Relaxed structures: Zn0.4375Cd0.5625Se/Cd0.25Mg0.75S0.6875Se0.3125 on Zn0.375Cd0.625Se(001)

Each layer is strained to the substrate's lattice, and an alloy is one quasirandom cell.

Bulk Cd0.25Mg0.75S0.6875Se0.3125, strained in its (001) plane (4 Cd, 12 Mg, 11 S and 5 Se atoms), relaxed in r2SCAN+rVV10:
32
Lattice="8.4004 0 0 0 8.4004 0 0 0 11.087" pbc="T T T"
Mg 4.247 4.154 0.717
Mg 4.19 0.048 0.779
Mg 8.327 4.22 0.802
Cd 0.012 8.39 0.835
Se 2.114 4.198 2.147
S 6.267 4.195 2.145
S 2.18 0.002 2.19
S 6.226 0.005 2.177
Mg 2.127 2.043 3.529
Mg 6.272 2.1 3.476
Mg 6.267 6.3 3.475
Mg 2.131 6.358 3.524
S 8.395 2.073 4.737
S 8.398 6.322 4.735
S 4.203 2.083 4.849
S 4.198 6.316 4.848
Mg 4.12 4.2 6.112
Cd 0.005 0.003 6.224
Cd 0.07 4.191 6.151
Mg 4.179 8.399 6.174
Se 6.233 4.235 7.545
S 6.224 8.357 7.545
S 2.168 0.015 7.608
S 2.175 4.185 7.603
Mg 2.148 6.3 8.897
Cd 6.224 2.037 9.01
Mg 2.188 2.101 8.958
Mg 6.294 6.366 8.95
Se 0.024 6.267 10.348
Se 0.058 2.142 10.4
Se 4.209 6.322 10.423
S 4.134 2.081 10.476

A superlattice of the two layers (19 Cd, 19 Mg, 18 S, 30 Se and 10 Zn atoms), relaxed in r2SCAN:
96
Lattice="8.4004 0 0 0 8.4004 0 0 0 34.2435" pbc="T T T"
Cd 4.188 0.016 0.608
Zn 8.399 0.014 0.59
Zn 0.005 4.177 0.607
Cd 4.168 4.18 0.664
Se 6.42 4.202 2.05
Se 6.409 8.398 2.012
Se 1.98 0.096 2.068
Se 1.955 4.098 2.127
Zn 2.023 2.07 3.55
Cd 6.348 2.081 3.619
Cd 2.038 6.322 3.583
Cd 6.369 6.318 3.621
Se 4.056 2.095 4.956
Se 0.128 1.986 5.122
Se 4.194 6.296 5.109
Se 0.015 6.418 5.276
Cd 4.153 0.047 6.646
Cd 4.138 4.143 6.641
Cd 0.041 4.154 6.632
Zn 0.05 0.051 6.653
Se 6.421 0.127 8.048
Se 1.98 0.004 8.184
Se 6.304 4.088 8.16
Se 2.076 4.201 8.293
Zn 2.045 2.074 9.562
Zn 6.378 2.076 9.55
Zn 2.034 6.329 9.57
Cd 6.385 6.339 9.561
Se 4.208 2.059 10.762
Se 4.091 6.33 10.888
Se 0.014 2.094 11.001
Se 0.132 6.309 11.133
Zn 0.056 0.049 12.428
Cd 4.143 0.044 12.448
Cd 4.152 4.15 12.361
Zn 0.052 4.156 12.417
Se 6.414 0.005 13.79
Se 6.398 4.196 13.763
Se 2.008 4.075 13.924
Se 1.984 0.126 13.972
Zn 2.067 2.117 15.434
Cd 6.325 2.104 15.376
Cd 2.072 6.284 15.398
Cd 6.335 6.296 15.359
Se 4.109 2.095 16.844
Se 0.085 2.158 16.901
Se 4.222 6.31 16.943
Se 8.383 6.25 17.005
Mg 4.196 0.025 18.388
Mg 4.255 4.177 18.355
Cd 8.397 0.035 18.474
Mg 8.344 4.175 18.471
S 2.187 0.009 19.808
S 6.209 0.02 19.82
Se 2.134 4.19 19.8
S 6.266 4.176 19.796
Mg 6.264 6.299 21.11
Mg 2.127 6.367 21.147
Mg 2.134 2.032 21.174
Mg 6.261 2.099 21.151
S 8.399 2.072 22.385
S 8.398 6.324 22.369
S 4.197 2.077 22.511
S 4.195 6.319 22.478
Cd 0.071 4.198 23.807
Mg 4.124 4.207 23.751
Mg 4.195 8.389 23.827
Cd 0.015 8.398 23.878
Se 6.224 4.245 25.196
S 6.225 8.357 25.198
S 2.186 0.008 25.259
S 2.188 4.187 25.253
Mg 2.212 2.098 26.605
Mg 2.155 6.298 26.557
Mg 6.259 6.374 26.612
Cd 6.204 2.043 26.666
Se 0.065 2.131 28.016
Se 0.012 6.267 27.964
Se 4.197 6.326 28.115
S 4.131 2.076 28.165
Mg 4.254 4.151 29.503
Mg 8.334 4.214 29.482
Cd 0.014 8.383 29.546
Mg 4.189 0.049 29.584
Se 2.072 4.203 30.874
S 6.317 4.2 30.874
S 6.265 8.398 30.94
S 2.14 8.398 30.964
Mg 6.341 2.112 32.212
Mg 6.334 6.286 32.239
Mg 2.056 2.062 32.272
Mg 2.067 6.338 32.285
S 4.212 2.115 33.423
S 4.204 6.282 33.468
S 8.384 2.097 33.613
S 0 6.299 33.641
